Relaxed structures: P63/mmc Cr2AlC(0001) on P63/mmc CaIn2P2(0001)

9 cells of Cr2AlC(0001) on 4 of CaIn2P2(0001), with [2-1-10] along [11-20]; the film is strained by −4.7% and −4.7% in the plane and +2.3% along its normal. The learned potential PET-MAD placed the film on the substrate, for up to three pairs of terminations. DFT then relaxed up to 6 Å on each side of the interface, with the rest of the substrate held and the rest of the film rigid, and the same atoms of each slab alone.

The interface (18 Al, 18 C, 12 Ca, 36 Cr, 24 In and 24 P atoms), relaxed in r2SCAN+rVV10:
132
Lattice="8.0712 0 0 -4.0356 6.9899 0 0 0 50.4" pbc="T T F"
In 2.017 1.164 6.816
In 6.053 1.164 6.816
In 0 4.659 6.816
In 4.035 4.659 6.816
P 0.001 2.332 8.073
P 4.036 2.332 8.073
P -2.017 5.827 8.073
P 2.019 5.827 8.073
Ca 0.002 0.003 9.801
Ca 4.037 0.003 9.801
Ca -2.016 3.498 9.801
Ca 2.019 3.498 9.801
P 2.018 1.165 11.618
P 6.053 1.165 11.618
P 0 4.66 11.618
P 4.036 4.66 11.618
In 0 2.33 12.795
In 4.036 2.33 12.795
In -2.018 5.825 12.795
In 2.018 5.825 12.795
In 0 2.33 15.574
In 4.036 2.33 15.574
In -2.018 5.825 15.574
In 2.018 5.825 15.574
P 2.018 1.165 16.751
P 6.053 1.165 16.751
P 0 4.66 16.751
P 4.036 4.66 16.751
Ca 0 0 18.54
Ca 4.036 0 18.54
Ca -2.018 3.495 18.54
Ca 2.018 3.495 18.54
P 0 2.33 20.329
P 4.036 2.33 20.329
P -2.018 5.825 20.329
P 2.018 5.825 20.329
In 2.018 1.165 21.506
In 6.053 1.165 21.506
In 0 4.66 21.506
In 4.036 4.66 21.506
In 2.018 1.165 24.285
In 6.053 1.165 24.285
In 0 4.66 24.285
In 4.036 4.66 24.285
P 0 2.33 25.462
P 4.036 2.33 25.462
P -2.018 5.825 25.462
P 2.018 5.825 25.462
Ca -0.003 0.004 27.268
Ca 4.032 0.002 27.264
Ca -2.018 3.495 27.265
Ca 2.012 3.495 27.268
P 2.019 1.163 29.026
P 6.03 1.163 29.032
P -0.011 4.681 29.033
P 4.027 4.664 28.999
In -0.004 2.332 30.273
In 4.028 2.335 30.256
In -2.028 5.827 30.256
In 2.019 5.824 30.255
Cr 4.03 4.669 32.613
Cr 1.343 0.018 32.717
Cr 4.021 0.015 32.727
Cr 6.715 0.017 32.71
Cr 2.679 2.331 32.718
Cr 5.37 2.334 32.717
Cr -1.349 4.676 32.717
Cr 1.33 4.67 32.711
Cr -0.004 2.338 32.83
C 4.032 1.563 33.82
C 6.712 1.557 33.849
C -0.005 3.902 33.849
C 2.698 3.895 33.766
C 5.366 3.897 33.773
C -1.351 6.221 33.82
C 1.343 6.221 33.804
C 4.035 6.209 33.765
C 1.351 1.556 33.858
Cr 4.035 3.122 34.932
Cr -2.699 5.439 34.932
Cr 2.703 5.436 34.918
Cr -0.002 0.763 34.968
Cr 2.696 0.779 34.974
Cr 5.375 0.774 34.964
Cr -1.36 3.121 34.971
Cr 1.361 3.124 34.969
Cr 0.004 5.452 34.964
Al 1.339 0.003 37.066
Al 4.031 0.008 37.075
Al 6.721 0.002 37.064
Al -0.005 2.338 37.062
Al 2.689 2.342 37.066
Al 5.372 2.341 37.065
Al -1.354 4.671 37.064
Al 1.346 4.672 37.064
Al 4.031 4.668 37.061
Cr -0.001 0.783 39.169
Cr 2.689 0.783 39.169
Cr 5.38 0.783 39.169
Cr -1.346 3.113 39.169
Cr 1.344 3.113 39.169
Cr 4.035 3.113 39.169
Cr -2.691 5.443 39.169
Cr -0.001 5.443 39.169
Cr 2.689 5.443 39.169
C 1.344 1.56 40.296
C 4.034 1.56 40.296
C 6.725 1.56 40.296
C -0.001 3.89 40.296
C 2.689 3.89 40.296
C 5.38 3.89 40.296
C -1.347 6.22 40.296
C 1.344 6.22 40.296
C 4.034 6.22 40.296
Cr 1.345 0.005 41.413
Cr 4.035 0.005 41.413
Cr 6.726 0.005 41.413
Cr 0 2.335 41.413
Cr 2.69 2.335 41.413
Cr 5.38 2.335 41.413
Cr -1.346 4.665 41.413
Cr 1.345 4.665 41.413
Cr 4.035 4.665 41.413
Al -0.006 0.782 43.58
Al 2.684 0.782 43.58
Al 5.374 0.782 43.58
Al -1.352 3.112 43.58
Al 1.339 3.112 43.58
Al 4.029 3.112 43.58
Al -2.697 5.442 43.58
Al -0.006 5.442 43.58
Al 2.684 5.442 43.58

The strained slab of P63/mmc Cr2AlC(0001) alone (18 Al, 18 C and 36 Cr atoms), relaxed in r2SCAN+rVV10:
72
Lattice="8.0712 0 0 -4.0356 6.9899 0 0 0 24" pbc="T T F"
Cr 1.331 0.01 6.579
Cr 4.021 0.01 6.579
Cr 6.712 0.01 6.579
Cr -0.014 2.34 6.579
Cr 2.676 2.34 6.579
Cr 5.367 2.34 6.579
Cr -1.359 4.67 6.579
Cr 1.331 4.67 6.579
Cr 4.021 4.67 6.579
C 1.339 1.558 7.661
C 4.029 1.558 7.661
C 6.72 1.558 7.661
C -0.006 3.889 7.661
C 2.684 3.889 7.661
C 5.375 3.889 7.661
C -1.351 6.218 7.661
C 1.339 6.218 7.661
C 4.029 6.218 7.661
Cr -0.002 0.779 8.81
Cr 2.688 0.779 8.81
Cr 5.379 0.779 8.81
Cr -1.347 3.11 8.81
Cr 1.343 3.11 8.81
Cr 4.034 3.11 8.81
Cr -2.692 5.439 8.81
Cr -0.002 5.439 8.81
Cr 2.688 5.439 8.81
Al 1.335 0.008 10.918
Al 4.025 0.008 10.918
Al 6.716 0.008 10.918
Al -0.01 2.338 10.918
Al 2.68 2.338 10.918
Al 5.37 2.338 10.918
Al -1.355 4.668 10.918
Al 1.335 4.668 10.918
Al 4.025 4.668 10.918
Cr -0.005 0.781 13.023
Cr 2.685 0.781 13.023
Cr 5.375 0.781 13.023
Cr -1.351 3.111 13.023
Cr 1.34 3.111 13.023
Cr 4.03 3.111 13.023
Cr -2.696 5.441 13.023
Cr -0.005 5.441 13.023
Cr 2.685 5.441 13.023
C 1.339 1.558 14.15
C 4.03 1.558 14.15
C 6.72 1.558 14.15
C -0.006 3.888 14.15
C 2.685 3.888 14.15
C 5.375 3.888 14.15
C -1.351 6.218 14.15
C 1.339 6.218 14.15
C 4.03 6.218 14.15
Cr 1.34 0.004 15.267
Cr 4.031 0.004 15.267
Cr 6.721 0.004 15.267
Cr -0.005 2.334 15.267
Cr 2.686 2.334 15.267
Cr 5.376 2.334 15.267
Cr -1.35 4.664 15.267
Cr 1.34 4.664 15.267
Cr 4.031 4.664 15.267
Al -0.011 0.781 17.434
Al 2.68 0.781 17.434
Al 5.37 0.781 17.434
Al -1.356 3.111 17.434
Al 1.334 3.111 17.434
Al 4.025 3.111 17.434
Al -2.701 5.441 17.434
Al -0.011 5.441 17.434
Al 2.68 5.441 17.434

The interface (18 Al, 18 C, 12 Ca, 36 Cr, 24 In and 24 P atoms), relaxed in r2SCAN+rVV10:
132
Lattice="8.0712 0 0 -4.0356 6.9899 0 0 0 50.4" pbc="T T F"
In 2.017 1.164 6.769
In 6.053 1.164 6.769
In 0 4.659 6.769
In 4.035 4.659 6.769
P 0.001 2.332 8.025
P 4.036 2.332 8.025
P -2.017 5.827 8.025
P 2.019 5.827 8.025
Ca 0.002 0.003 9.753
Ca 4.037 0.003 9.753
Ca -2.016 3.498 9.753
Ca 2.019 3.498 9.753
P 2.018 1.165 11.571
P 6.053 1.165 11.571
P 0 4.66 11.571
P 4.036 4.66 11.571
In 0 2.33 12.747
In 4.036 2.33 12.747
In -2.018 5.825 12.747
In 2.018 5.825 12.747
In 0 2.33 15.527
In 4.036 2.33 15.527
In -2.018 5.825 15.527
In 2.018 5.825 15.527
P 2.018 1.165 16.704
P 6.053 1.165 16.704
P 0 4.66 16.704
P 4.036 4.66 16.704
Ca 0 0 18.493
Ca 4.036 0 18.493
Ca -2.018 3.495 18.493
Ca 2.018 3.495 18.493
P 0 2.33 20.282
P 4.036 2.33 20.282
P -2.018 5.825 20.282
P 2.018 5.825 20.282
In 2.018 1.165 21.458
In 6.053 1.165 21.458
In 0 4.66 21.458
In 4.036 4.66 21.458
In 2.018 1.165 24.238
In 6.053 1.165 24.238
In 0 4.66 24.238
In 4.036 4.66 24.238
P 0 2.33 25.415
P 4.036 2.33 25.415
P -2.018 5.825 25.415
P 2.018 5.825 25.415
Ca 4.028 0.007 27.194
Ca 8.064 0.004 27.197
Ca 2.017 3.495 27.195
Ca 6.043 3.497 27.194
P -0.001 4.66 28.935
P 2.006 1.184 29.009
P 6.031 1.176 28.983
P 4.012 4.659 29.003
In -2.017 5.821 30.138
In -0.029 2.334 30.181
In 2 5.845 30.183
In 4.029 2.333 30.27
Al 1.089 0.909 32.829
Al 6.46 0.901 32.822
Al -0.255 3.217 32.831
Al -1.613 5.564 32.831
Al 1.098 5.56 32.83
Al 3.767 5.551 32.827
Al 3.772 0.923 32.861
Al 2.448 3.218 32.869
Al 5.097 3.219 32.86
Cr 2.423 0.119 34.932
Cr 5.124 0.12 34.927
Cr 7.809 0.123 34.935
Cr 1.077 2.449 34.936
Cr 6.469 2.45 34.926
Cr 3.775 2.453 34.947
Cr -0.262 4.783 34.917
Cr 2.429 4.79 34.936
Cr 5.119 4.79 34.93
C -0.259 1.672 36.07
C 2.432 1.671 36.067
C 5.128 1.671 36.065
C -1.6 4.003 36.06
C 1.087 4.004 36.063
C 3.78 4.006 36.067
C -2.948 6.333 36.071
C -0.255 6.331 36.061
C 2.433 6.336 36.071
Cr 1.094 0.894 37.2
Cr 3.786 0.89 37.195
Cr 6.473 0.894 37.203
Cr -0.252 3.226 37.199
Cr 2.437 3.225 37.195
Cr 5.133 3.224 37.195
Cr -1.594 5.552 37.196
Cr 1.091 5.553 37.199
Cr 3.784 5.553 37.2
Al 2.435 0.118 39.301
Al 5.125 0.118 39.301
Al 7.816 0.118 39.301
Al 1.09 2.448 39.301
Al 3.78 2.448 39.301
Al 6.47 2.448 39.301
Al -0.256 4.778 39.301
Al 2.435 4.778 39.301
Al 5.125 4.778 39.301
Cr 1.091 0.899 41.406
Cr 3.782 0.899 41.406
Cr 6.472 0.899 41.406
Cr -0.254 3.229 41.406
Cr 2.437 3.229 41.406
Cr 5.127 3.229 41.406
Cr -1.599 5.559 41.406
Cr 1.091 5.559 41.406
Cr 3.782 5.559 41.406
C -0.255 1.676 42.555
C 2.435 1.676 42.555
C 5.126 1.676 42.555
C -1.6 4.006 42.555
C 1.09 4.006 42.555
C 3.781 4.006 42.555
C -2.945 6.336 42.555
C -0.255 6.336 42.555
C 2.435 6.336 42.555
Cr 2.435 0.123 43.654
Cr 5.126 0.123 43.654
Cr 7.816 0.123 43.654
Cr 1.09 2.453 43.654
Cr 3.781 2.453 43.654
Cr 6.471 2.453 43.654
Cr -0.255 4.782 43.654
Cr 2.435 4.782 43.654
Cr 5.126 4.782 43.654

The strained slab of P63/mmc Cr2AlC(0001) alone (18 Al, 18 C and 36 Cr atoms), relaxed in r2SCAN+rVV10:
72
Lattice="8.0712 0 0 -4.0356 6.9899 0 0 0 24" pbc="T T F"
Al 1.083 0.895 6.588
Al 3.774 0.895 6.588
Al 6.464 0.895 6.588
Al -0.262 3.225 6.588
Al 2.428 3.225 6.588
Al 5.119 3.225 6.588
Al -1.607 5.555 6.588
Al 1.083 5.554 6.588
Al 3.774 5.555 6.588
Cr 2.419 0.124 8.71
Cr 5.109 0.124 8.71
Cr 7.8 0.124 8.71
Cr 1.073 2.454 8.71
Cr 3.764 2.454 8.71
Cr 6.454 2.454 8.71
Cr -0.272 4.784 8.71
Cr 2.419 4.784 8.71
Cr 5.109 4.784 8.71
C -0.265 1.673 9.845
C 2.426 1.673 9.845
C 5.116 1.673 9.845
C -1.61 4.003 9.845
C 1.081 4.003 9.845
C 3.771 4.003 9.845
C -2.955 6.333 9.845
C -0.265 6.333 9.845
C 2.426 6.333 9.845
Cr 1.09 0.891 10.976
Cr 3.78 0.891 10.976
Cr 6.471 0.891 10.976
Cr -0.255 3.221 10.976
Cr 2.435 3.221 10.976
Cr 5.126 3.221 10.976
Cr -1.6 5.551 10.976
Cr 1.09 5.551 10.976
Cr 3.78 5.551 10.976
Al 2.429 0.117 13.081
Al 5.12 0.117 13.081
Al 7.81 0.117 13.081
Al 1.084 2.447 13.081
Al 3.775 2.447 13.081
Al 6.465 2.447 13.081
Al -0.261 4.777 13.081
Al 2.429 4.777 13.081
Al 5.12 4.777 13.081
Cr 1.086 0.898 15.186
Cr 3.776 0.898 15.186
Cr 6.467 0.898 15.186
Cr -0.259 3.228 15.186
Cr 2.431 3.228 15.186
Cr 5.122 3.228 15.186
Cr -1.604 5.558 15.186
Cr 1.086 5.558 15.186
Cr 3.777 5.558 15.186
C -0.26 1.674 16.335
C 2.43 1.674 16.335
C 5.121 1.674 16.335
C -1.605 4.004 16.335
C 1.085 4.004 16.335
C 3.775 4.004 16.335
C -2.951 6.334 16.335
C -0.26 6.334 16.335
C 2.43 6.334 16.335
Cr 2.43 0.121 17.434
Cr 5.121 0.121 17.434
Cr 7.811 0.121 17.434
Cr 1.085 2.451 17.434
Cr 3.775 2.451 17.434
Cr 6.466 2.451 17.434
Cr -0.26 4.781 17.434
Cr 2.43 4.781 17.434
Cr 5.12 4.781 17.434
